Relaxed structures from a DFT study of Tl on C's site at the intrinsic stacking fault on (111) in C (Fd-3m)

They can include metastable forms and reference structures, such as a clean host or a free molecule. Learned potentials proposed many of the starting structures, and made any amorphous part.

A guest at one site (C263Tl, charge -1), relaxed in r2SCAN:
264
Lattice="7.5515 -4.3599 0 0 8.7197 0 0 0 22.6649" pbc="T T T"
C 6.292 -2.179 1.496
C 0.003 0.001 1.492
C 2.517 0 1.499
C 5.032 0.001 1.492
C 7.55 0 1.496
C 1.259 2.18 1.499
C 3.776 2.18 1.499
C 6.295 2.181 1.496
C 2.517 4.357 1.492
C 5.036 4.36 1.496
C 1.259 6.538 1.496
C 3.776 6.538 1.496
C 5.035 -2.907 2.009
C 1.259 -0.727 2.007
C 3.776 -0.727 2.007
C 6.287 -0.723 2.002
C 0 1.453 2.007
C 2.517 1.453 2.014
C 5.035 1.453 2.007
C 1.259 3.633 2.007
C 3.776 3.633 2.007
C 6.3 3.637 2.002
C 0 5.813 2.009
C 2.517 5.805 2.002
C 5.035 -2.907 3.546
C 7.549 -2.904 3.542
C 3.775 -0.731 3.542
C 6.283 -0.721 3.532
C 5.038 1.456 3.542
C 1.254 3.634 3.542
C 3.78 3.634 3.542
C 6.304 3.639 3.532
C 0 5.813 3.546
C 2.517 5.801 3.532
C 1.26 7.988 3.542
C 2.517 1.453 3.555
C 7.53 -1.441 4.034
C 5.056 2.919 4.034
C 2.517 7.241 4.034
C 6.296 -3.63 4.057
C 5.03 -1.453 4.057
C 1.257 0.725 4.064
C 3.778 0.725 4.064
C 6.29 0.73 4.057
C 2.517 2.909 4.064
C 1.257 5.082 4.057
C 3.778 5.082 4.057
C 0.005 7.267 4.057
C 7.519 -1.434 5.549
C 5.068 2.925 5.549
C 2.517 7.228 5.549
C 6.294 -3.627 5.6
C 5.028 -1.456 5.6
C 1.249 0.721 5.603
C 3.786 0.721 5.603
C 6.292 0.733 5.6
C 2.517 2.918 5.603
C 1.253 5.082 5.6
C 3.781 5.082 5.6
C 0.007 7.264 5.6
C 6.277 -2.174 6.11
C 2.517 -0.077 6.075
C 5.036 -0.001 6.12
C 7.538 0.011 6.11
C 1.192 2.218 6.075
C 3.843 2.218 6.075
C 6.309 2.186 6.11
C 2.517 4.361 6.12
C 5.048 4.37 6.11
C 7.551 4.359 6.12
C 1.256 6.522 6.11
C 3.779 6.522 6.11
C 2.517 -0.361 7.539
C 0.947 2.36 7.539
C 4.088 2.36 7.539
C 6.236 -2.172 7.677
C 0.003 0.001 7.666
C 5.032 0.001 7.666
C 7.516 0.045 7.677
C 6.351 2.188 7.677
C 2.517 4.357 7.666
C 5.07 4.405 7.677
C 1.237 6.486 7.677
C 3.798 6.486 7.677
C 5.035 -2.907 8.186
C 7.476 -2.874 8.169
C 3.786 -0.809 8.169
C 6.275 -0.716 8.19
Tl 2.517 1.453 8.182
C 5.111 1.486 8.169
C 6.312 3.644 8.19
C 1.192 3.682 8.169
C 3.843 3.682 8.169
C 0 5.813 8.186
C 2.517 5.791 8.19
C 1.249 7.91 8.169
C 5.035 -2.907 9.742
C 6.283 -0.721 9.743
C 6.304 3.639 9.743
C 0 5.813 9.742
C 2.517 5.801 9.743
C 7.547 -2.896 9.751
C 3.769 -0.737 9.751
C 5.04 1.464 9.751
C 1.247 3.632 9.751
C 3.788 3.632 9.751
C 1.266 7.983 9.751
C 2.517 1.453 10.099
C 6.295 -3.628 10.265
C 5.029 -1.455 10.265
C 7.544 -1.449 10.268
C 6.292 0.732 10.265
C 5.042 2.911 10.268
C 1.255 5.082 10.265
C 3.78 5.082 10.265
C 0.006 7.265 10.265
C 2.517 7.257 10.268
C 1.248 0.72 10.351
C 3.787 0.72 10.351
C 2.517 2.919 10.351
C 2.517 -1.452 11.841
C 5.037 -1.457 11.837
C 6.298 0.726 11.837
C 0.001 2.906 11.841
C 5.033 2.906 11.841
C 7.549 2.903 11.837
C 1.257 5.09 11.837
C 3.778 5.09 11.837
C 6.289 5.086 11.837
C 1.226 0.707 11.892
C 3.809 0.707 11.892
C 2.517 2.944 11.892
C 5.035 -2.907 12.356
C 7.54 -2.909 12.379
C 3.784 -0.736 12.379
C 6.295 -0.728 12.357
C 2.517 1.453 12.398
C 5.046 1.451 12.379
C 1.255 3.644 12.379
C 3.78 3.644 12.379
C 6.291 3.632 12.357
C 0 5.813 12.356
C 2.517 5.815 12.357
C 1.251 7.984 12.379
C 5.035 -2.907 13.922
C 7.545 -2.904 13.932
C 3.777 -0.734 13.932
C 6.292 -0.726 13.922
C 2.517 1.453 13.939
C 5.041 1.456 13.932
C 1.253 3.637 13.932
C 3.782 3.637 13.932
C 6.295 3.634 13.922
C 0 5.813 13.922
C 2.517 5.811 13.922
C 1.258 7.985 13.932
C 5.035 -1.455 14.442
C 7.548 -1.451 14.445
C 1.256 0.725 14.448
C 3.779 0.725 14.448
C 6.295 0.727 14.442
C 2.517 2.909 14.448
C 5.038 2.908 14.445
C 1.258 5.088 14.442
C 3.777 5.088 14.442
C 6.291 5.086 14.442
C -0.001 7.264 14.442
C 2.517 7.262 14.445
C 5.036 -1.455 15.977
C 7.55 -1.453 15.978
C 1.257 0.725 15.978
C 3.778 0.725 15.978
C 6.295 0.726 15.977
C 2.517 2.908 15.978
C 5.036 2.907 15.978
C 7.55 2.905 15.977
C 1.259 5.088 15.977
C 3.776 5.088 15.977
C 6.292 5.086 15.977
C 2.517 7.264 15.978
C 3.777 -2.18 16.489
C 6.293 -2.181 16.489
C 2.517 -0.001 16.489
C 5.036 -0.001 16.489
C 1.258 2.18 16.489
C 3.777 2.18 16.489
C 6.293 2.179 16.489
C 0 4.36 16.489
C 2.517 4.361 16.489
C 5.034 4.36 16.489
C 7.55 4.359 16.489
C 1.258 6.539 16.489
C 3.776 -2.18 18.023
C 6.293 -2.181 18.023
C 2.517 -0.001 18.023
C 5.035 -0.001 18.023
C 1.259 2.18 18.023
C 3.776 2.18 18.023
C 6.293 2.179 18.023
C 0.001 4.36 18.023
C 2.517 4.36 18.023
C 5.034 4.36 18.023
C 1.259 6.54 18.023
C 0 8.719 18.023
C 5.035 -2.907 18.535
C 1.259 -0.727 18.535
C 3.776 -0.727 18.535
C 6.294 -0.727 18.535
C 0 1.453 18.535
C 2.517 1.453 18.534
C 5.035 1.453 18.535
C 1.259 3.633 18.535
C 3.776 3.633 18.535
C 6.293 3.633 18.535
C 0 5.813 18.535
C 2.517 5.813 18.535
C 5.035 -2.907 20.069
C 1.259 -0.727 20.069
C 3.776 -0.727 20.069
C 6.293 -0.727 20.069
C 0 1.453 20.069
C 2.517 1.453 20.068
C 5.034 1.453 20.069
C 1.259 3.633 20.069
C 3.776 3.633 20.069
C 6.293 3.633 20.069
C 0 5.813 20.069
C 2.517 5.813 20.069
C 6.293 -3.633 20.58
C 2.517 -1.453 20.581
C 5.035 -1.454 20.58
C 1.259 0.727 20.58
C 3.776 0.727 20.58
C 6.293 0.726 20.58
C 0 2.906 20.581
C 2.517 2.906 20.58
C 5.034 2.906 20.581
C 1.259 5.086 20.58
C 3.776 5.086 20.58
C 0 7.266 20.58
C 6.294 -3.633 22.114
C 2.517 -1.453 22.116
C 5.034 -1.453 22.114
C 1.26 0.727 22.114
C 3.775 0.727 22.114
C 6.293 0.727 22.114
C 0 2.906 22.116
C 2.517 2.906 22.114
C 5.035 2.906 22.116
C 1.259 5.086 22.114
C 3.776 5.086 22.114
C 0.001 7.266 22.114
C 3.776 -2.181 22.626
C 6.293 -2.18 22.626
C 0.002 0.001 22.624
C 2.517 0 22.627
C 5.033 0.001 22.624
C 1.259 2.179 22.627
C 3.776 2.179 22.627
C 6.294 2.18 22.626
C 0 4.36 22.626
C 2.517 4.358 22.624
C 5.035 4.36 22.626
C 1.259 6.539 22.626

A guest at one site (C263Tl, charge -1), relaxed in r2SCAN:
264
Lattice="7.5515 -4.3599 0 0 8.7197 0 0 0 22.6649" pbc="T T T"
C 2.517 -0.355 1.376
C 0.951 2.357 1.376
C 4.083 2.357 1.376
C 6.236 -2.172 1.512
C 0.002 0.001 1.5
C 5.032 0.001 1.5
C 7.516 0.045 1.512
C 6.35 2.187 1.512
C 2.517 4.357 1.5
C 5.07 4.405 1.512
C 1.237 6.486 1.512
C 3.798 6.486 1.512
C 5.035 -2.907 2.021
C 7.476 -2.875 2.002
C 3.786 -0.809 2.002
C 6.275 -0.717 2.023
Tl 2.517 1.453 2.042
C 5.11 1.485 2.002
C 6.311 3.643 2.023
C 1.193 3.682 2.002
C 3.842 3.682 2.002
C 0 5.813 2.021
C 2.517 5.792 2.023
C 1.249 7.911 2.002
C 5.035 -2.907 3.58
C 7.546 -2.898 3.585
C 3.771 -0.737 3.585
C 6.284 -0.722 3.577
C 5.041 1.462 3.585
C 1.248 3.634 3.585
C 3.787 3.634 3.585
C 6.303 3.638 3.577
C 0 5.813 3.58
C 2.517 5.802 3.577
C 1.264 7.983 3.585
C 2.517 1.453 3.969
C 6.295 -3.631 4.097
C 5.031 -1.454 4.097
C 7.545 -1.45 4.097
C 6.292 0.729 4.097
C 5.042 2.91 4.097
C 1.257 5.083 4.097
C 3.778 5.083 4.097
C 0.004 7.266 4.097
C 2.517 7.258 4.097
C 1.242 0.716 4.185
C 3.793 0.716 4.185
C 2.517 2.926 4.185
C 5.037 -1.455 5.648
C 7.548 -1.452 5.646
C 6.296 0.725 5.648
C 5.038 2.908 5.646
C 7.549 2.904 5.648
C 1.259 5.089 5.648
C 3.776 5.089 5.648
C 6.29 5.085 5.648
C 2.517 7.262 5.646
C 1.222 0.705 5.697
C 3.813 0.705 5.697
C 2.517 2.949 5.697
C 3.778 -2.18 6.159
C 6.292 -2.182 6.159
C 2.517 -0.011 6.178
C 5.052 -0.01 6.19
C 1.25 2.185 6.178
C 3.785 2.185 6.178
C 6.294 2.178 6.159
C 7.535 4.35 6.19
C 0.001 4.361 6.159
C 2.517 4.379 6.19
C 5.034 4.361 6.159
C 1.257 6.539 6.159
C 3.777 -2.18 7.701
C 6.293 -2.181 7.701
C 2.517 -0.006 7.708
C 5.046 -0.007 7.715
C 1.254 2.182 7.708
C 3.78 2.182 7.708
C 6.293 2.178 7.701
C 0.001 4.36 7.701
C 2.517 4.373 7.715
C 5.034 4.36 7.701
C 7.54 4.353 7.715
C 1.258 6.54 7.701
C 5.035 -2.907 8.213
C 7.548 -2.908 8.219
C 3.779 -0.729 8.219
C 6.298 -0.73 8.221
C 2.517 1.453 8.214
C 5.038 1.451 8.219
C 1.258 3.637 8.219
C 3.777 3.637 8.219
C 6.288 3.63 8.221
C 0 5.813 8.213
C 2.517 5.818 8.221
C 1.256 7.99 8.219
C 5.035 -2.907 9.749
C 2.517 1.453 9.749
C 0 5.813 9.749
C 7.55 -2.907 9.751
C 3.777 -0.728 9.751
C 6.297 -0.729 9.753
C 5.036 1.452 9.751
C 1.258 3.634 9.751
C 3.776 3.634 9.751
C 6.29 3.631 9.753
C 2.517 5.817 9.753
C 1.258 7.992 9.751
C 2.517 -1.453 10.269
C 5.036 -1.454 10.267
C 1.258 0.726 10.265
C 3.777 0.726 10.265
C 6.294 0.725 10.267
C 0.001 2.906 10.269
C 2.517 2.907 10.265
C 5.034 2.906 10.269
C 7.551 2.905 10.267
C 1.259 5.087 10.267
C 3.776 5.087 10.267
C 6.292 5.085 10.267
C 6.293 -3.634 11.824
C 2.517 -1.453 11.824
C 5.035 -1.454 11.824
C 1.259 0.726 11.823
C 3.776 0.726 11.823
C 6.294 0.726 11.824
C 0.001 2.906 11.824
C 2.517 2.906 11.823
C 5.034 2.906 11.824
C 1.259 5.087 11.824
C 3.776 5.087 11.824
C 0 7.266 11.824
C 5.035 -2.907 12.344
C 1.259 -0.727 12.344
C 3.776 -0.727 12.344
C 6.294 -0.727 12.344
C 0 1.453 12.344
C 2.517 1.453 12.342
C 5.035 1.453 12.344
C 1.259 3.633 12.344
C 3.776 3.633 12.344
C 6.293 3.633 12.344
C 0 5.813 12.344
C 2.517 5.813 12.344
C 5.035 -2.907 13.9
C 1.259 -0.727 13.9
C 3.776 -0.727 13.9
C 6.293 -0.727 13.9
C 0 1.453 13.9
C 2.517 1.453 13.899
C 5.034 1.453 13.9
C 1.259 3.633 13.9
C 3.776 3.633 13.9
C 6.293 3.633 13.9
C 0 5.813 13.9
C 2.517 5.813 13.9
C 6.293 -3.634 14.416
C 2.517 -1.454 14.416
C 5.035 -1.454 14.416
C 1.259 0.726 14.416
C 3.776 0.726 14.416
C 6.293 0.726 14.416
C 0 2.906 14.416
C 2.517 2.906 14.416
C 5.034 2.906 14.416
C 1.259 5.086 14.416
C 3.776 5.086 14.416
C 0 7.266 14.416
C 6.293 -3.633 15.949
C 2.517 -1.454 15.95
C 5.034 -1.454 15.949
C 1.26 0.727 15.949
C 3.775 0.727 15.949
C 6.293 0.726 15.949
C 0 2.906 15.95
C 2.517 2.905 15.949
C 5.035 2.906 15.95
C 1.259 5.086 15.949
C 3.776 5.086 15.949
C 0.001 7.266 15.949
C 3.776 -2.181 16.461
C 6.293 -2.18 16.461
C 0.002 0 16.459
C 2.517 0 16.462
C 5.033 0 16.459
C 1.259 2.179 16.462
C 3.776 2.179 16.462
C 6.294 2.18 16.461
C 0 4.36 16.461
C 2.517 4.358 16.459
C 5.035 4.36 16.461
C 1.259 6.539 16.461
C 6.292 -2.179 17.995
C 0.003 0.001 17.991
C 2.517 0 17.998
C 5.032 0.001 17.991
C 7.55 0 17.995
C 1.259 2.179 17.998
C 3.776 2.179 17.998
C 6.294 2.18 17.995
C 2.517 4.357 17.991
C 5.036 4.36 17.995
C 1.259 6.538 17.995
C 3.776 6.538 17.995
C 5.035 -2.907 18.509
C 1.259 -0.727 18.507
C 3.776 -0.727 18.507
C 6.287 -0.723 18.502
C 0 1.453 18.507
C 2.517 1.453 18.514
C 5.035 1.453 18.507
C 1.259 3.633 18.507
C 3.776 3.633 18.507
C 6.3 3.636 18.502
C 0 5.813 18.509
C 2.517 5.805 18.502
C 5.035 -2.907 20.046
C 7.549 -2.904 20.042
C 3.775 -0.731 20.042
C 6.283 -0.721 20.032
C 5.038 1.456 20.042
C 1.255 3.634 20.042
C 3.78 3.634 20.042
C 6.303 3.639 20.032
C 0 5.813 20.046
C 2.517 5.801 20.032
C 1.26 7.988 20.042
C 2.517 1.453 20.055
C 7.531 -1.441 20.534
C 5.056 2.918 20.534
C 2.517 7.241 20.534
C 6.296 -3.63 20.556
C 5.03 -1.453 20.556
C 1.257 0.725 20.564
C 3.778 0.725 20.564
C 6.29 0.73 20.556
C 2.517 2.909 20.564
C 1.257 5.082 20.556
C 3.778 5.082 20.556
C 0.005 7.267 20.556
C 6.294 -3.627 22.099
C 5.028 -1.456 22.099
C 7.52 -1.435 22.05
C 1.25 0.721 22.104
C 3.785 0.721 22.104
C 6.292 0.733 22.099
C 2.517 2.917 22.104
C 5.067 2.925 22.05
C 1.253 5.082 22.099
C 3.781 5.082 22.099
C 2.517 7.229 22.05
C 0.006 7.263 22.099
C 6.277 -2.174 22.61
C 2.517 -0.075 22.577
C 5.036 -0.001 22.619
C 7.538 0.01 22.61
C 1.194 2.217 22.577
C 3.841 2.217 22.577
C 6.309 2.186 22.61
C 2.517 4.361 22.619
C 5.048 4.37 22.61
C 7.55 4.359 22.619
C 1.256 6.522 22.61
C 3.779 6.522 22.61

A guest at one site (C263Tl, charge -1), relaxed in r2SCAN:
264
Lattice="7.5515 -4.3599 0 0 8.7197 0 0 0 22.6649" pbc="T T T"
C 3.767 -2.174 1.522
C 6.282 -2.179 1.53
C 2.524 0.009 1.53
C 5.035 0 1.525
C 1.27 2.181 1.53
C 3.786 2.185 1.522
C 6.298 2.17 1.53
C 0.001 4.349 1.522
C 2.518 4.36 1.525
C 5.029 4.369 1.53
C 1.254 6.53 1.53
C 0.001 0 1.914
C 5.028 -2.902 2.042
C 3.775 -0.724 2.042
C 6.292 -0.729 2.042
C 2.525 1.457 2.042
C 5.038 1.453 2.042
C 1.261 3.63 2.042
C 3.778 3.636 2.042
C 0.001 5.805 2.042
C 2.514 5.813 2.042
C 1.276 -0.736 2.129
C 0.001 1.473 2.129
C 6.276 3.623 2.129
C 5.031 -2.904 3.591
C 1.296 -0.748 3.642
C 3.779 -0.728 3.593
C 6.293 -0.724 3.593
C 0.001 1.496 3.642
C 2.522 1.456 3.591
C 5.032 1.452 3.593
C 1.259 3.636 3.593
C 3.774 3.632 3.593
C 6.257 3.612 3.642
C 0.001 5.809 3.591
C 2.52 5.812 3.593
C 6.284 -3.628 4.123
C 2.535 -1.463 4.135
C 5.036 -1.452 4.104
C 1.268 0.732 4.123
C 3.777 0.725 4.104
C 6.292 0.727 4.104
C 0.001 2.926 4.135
C 2.517 2.908 4.104
C 5.018 2.897 4.135
C 1.261 5.087 4.104
C 3.775 5.085 4.104
C 0.001 7.256 4.123
C 5.036 -1.453 5.646
C 3.776 0.726 5.646
C 6.293 0.727 5.646
C 2.517 2.907 5.646
C 1.26 5.087 5.646
C 3.776 5.086 5.646
C 6.289 -3.631 5.653
C 2.529 -1.46 5.66
C 1.264 0.729 5.653
C 0.001 2.92 5.66
C 5.023 2.9 5.66
C 0.001 7.261 5.653
C 3.781 -2.183 6.166
C 6.293 -2.176 6.164
C 0.001 0 6.159
C 2.521 -0.001 6.164
C 5.035 0 6.158
C 1.26 2.184 6.164
C 3.771 2.177 6.166
C 6.29 2.178 6.164
C 0.001 4.366 6.166
C 2.518 4.36 6.158
C 5.031 4.358 6.164
C 1.262 6.538 6.164
C 3.78 -2.182 7.699
C 6.293 -2.178 7.697
C 0.001 0 7.695
C 2.519 0 7.697
C 5.035 0 7.695
C 1.26 2.181 7.697
C 3.773 2.178 7.699
C 6.292 2.179 7.697
C 0.001 4.364 7.699
C 2.518 4.36 7.695
C 5.033 4.36 7.697
C 1.26 6.539 7.697
C 5.036 -2.907 8.211
C 1.26 -0.727 8.207
C 3.777 -0.727 8.209
C 6.293 -0.725 8.209
C 0.001 1.454 8.207
C 2.517 1.453 8.211
C 5.034 1.453 8.209
C 1.259 3.635 8.209
C 3.775 3.633 8.209
C 6.293 3.633 8.207
C 0.001 5.814 8.211
C 2.519 5.812 8.209
C 5.036 -2.907 9.743
C 1.259 -0.727 9.741
C 3.777 -0.727 9.742
C 6.293 -0.726 9.742
C 0.001 1.453 9.741
C 2.517 1.453 9.743
C 5.034 1.453 9.742
C 1.259 3.634 9.742
C 3.776 3.633 9.742
C 6.293 3.633 9.741
C 0.001 5.814 9.743
C 2.518 5.813 9.742
C 6.294 -3.633 10.258
C 2.518 -1.453 10.257
C 5.035 -1.453 10.258
C 1.259 0.727 10.258
C 3.776 0.726 10.258
C 6.293 0.727 10.258
C 0.001 2.907 10.257
C 2.517 2.907 10.258
C 5.035 2.907 10.257
C 1.259 5.087 10.258
C 3.776 5.086 10.258
C 0.001 7.267 10.258
C 6.294 -3.633 11.814
C 2.518 -1.453 11.814
C 5.035 -1.453 11.815
C 1.259 0.727 11.814
C 3.776 0.727 11.815
C 6.293 0.727 11.815
C 0.001 2.907 11.814
C 2.518 2.907 11.815
C 5.035 2.907 11.814
C 1.259 5.087 11.815
C 3.776 5.087 11.815
C 0.001 7.267 11.814
C 5.035 -2.907 12.335
C 1.259 -0.726 12.334
C 3.776 -0.727 12.334
C 6.293 -0.727 12.334
C 0.001 1.453 12.334
C 2.517 1.453 12.335
C 5.035 1.453 12.334
C 1.259 3.633 12.334
C 3.776 3.633 12.334
C 6.294 3.633 12.334
C 0.001 5.813 12.335
C 2.518 5.813 12.334
C 5.035 -2.907 13.892
C 1.259 -0.726 13.891
C 3.776 -0.726 13.891
C 6.293 -0.727 13.891
C 0.001 1.453 13.891
C 2.518 1.453 13.892
C 5.035 1.454 13.891
C 1.259 3.633 13.891
C 3.777 3.634 13.891
C 6.294 3.634 13.891
C 0.001 5.813 13.892
C 2.517 5.813 13.891
C 6.294 -3.633 14.408
C 2.516 -1.452 14.405
C 5.035 -1.453 14.407
C 1.259 0.726 14.408
C 3.777 0.727 14.407
C 6.293 0.726 14.407
C 0.001 2.905 14.405
C 2.518 2.907 14.407
C 5.036 2.908 14.405
C 1.259 5.086 14.407
C 3.776 5.087 14.407
C 0.001 7.267 14.408
C 6.294 -3.633 15.943
C 2.515 -1.452 15.936
C 5.033 -1.453 15.94
C 1.259 0.727 15.943
C 3.778 0.728 15.94
C 6.294 0.725 15.94
C 0.001 2.904 15.936
C 2.519 2.907 15.94
C 5.037 2.908 15.936
C 1.259 5.085 15.94
C 3.775 5.087 15.94
C 0.001 7.267 15.943
C 3.77 -2.176 16.447
C 3.783 2.184 16.447
C 0.001 4.352 16.447
C 6.293 -2.18 16.452
C 0.001 0 16.459
C 2.518 0 16.452
C 5.035 0 16.454
C 1.259 2.18 16.452
C 6.294 2.18 16.452
C 2.518 4.36 16.454
C 5.035 4.36 16.452
C 1.259 6.54 16.452
C 3.766 -2.174 17.976
C 6.289 -2.179 17.987
C 0.001 0 18
C 2.521 0.003 17.987
C 5.035 0 17.991
C 1.263 2.181 17.987
C 3.786 2.186 17.976
C 6.295 2.176 17.987
C 0.001 4.348 17.976
C 2.518 4.36 17.991
C 5.032 4.363 17.987
C 1.258 6.536 17.987
C 5.014 -2.894 18.479
C 1.261 -0.728 18.509
C 3.773 -0.723 18.501
C 6.292 -0.731 18.501
C 0.001 1.456 18.509
C 2.539 1.466 18.479
C 5.039 1.454 18.501
C 1.261 3.629 18.501
C 3.779 3.637 18.501
C 6.291 3.632 18.509
C 0.001 5.789 18.479
C 2.513 5.814 18.501
C 5.003 -2.888 19.995
C 1.268 -0.732 20.049
C 3.776 -0.72 20.044
C 6.288 -0.731 20.044
C 0.001 1.464 20.049
C 2.55 1.472 19.995
C 5.041 1.451 20.044
C 1.264 3.629 20.044
C 3.777 3.64 20.044
C 6.284 3.628 20.049
C 0.001 5.776 19.995
C 2.512 5.811 20.044
C 6.229 -3.596 20.522
C 1.324 0.764 20.522
C 0.001 7.192 20.522
C 2.519 -1.454 20.564
C 5.022 -1.442 20.555
C 3.792 0.733 20.555
C 6.291 0.71 20.555
C 0.001 2.908 20.564
C 2.531 2.917 20.555
C 5.033 2.906 20.564
C 1.262 5.07 20.555
C 3.76 5.093 20.555
C 5.986 -3.456 21.985
C 1.566 0.904 21.985
C 0.001 6.912 21.985
C 2.516 -1.452 22.11
C 5 -1.408 22.121
C 3.833 0.735 22.121
C 6.272 0.673 22.121
C 0.001 2.904 22.11
C 5.037 2.908 22.11
C 2.553 2.952 22.121
C 1.281 5.033 22.121
C 3.719 5.094 22.121
C 3.758 -2.169 22.633
C 6.228 -2.13 22.612
C 2.593 0.032 22.612
C 5.035 0 22.631
C 6.283 2.098 22.612
C 1.325 2.23 22.612
C 3.795 2.191 22.633
C 0.001 4.339 22.633
C 2.518 4.36 22.631
C 4.959 4.392 22.612
C 1.269 6.458 22.612
Tl 0.001 0 22.652
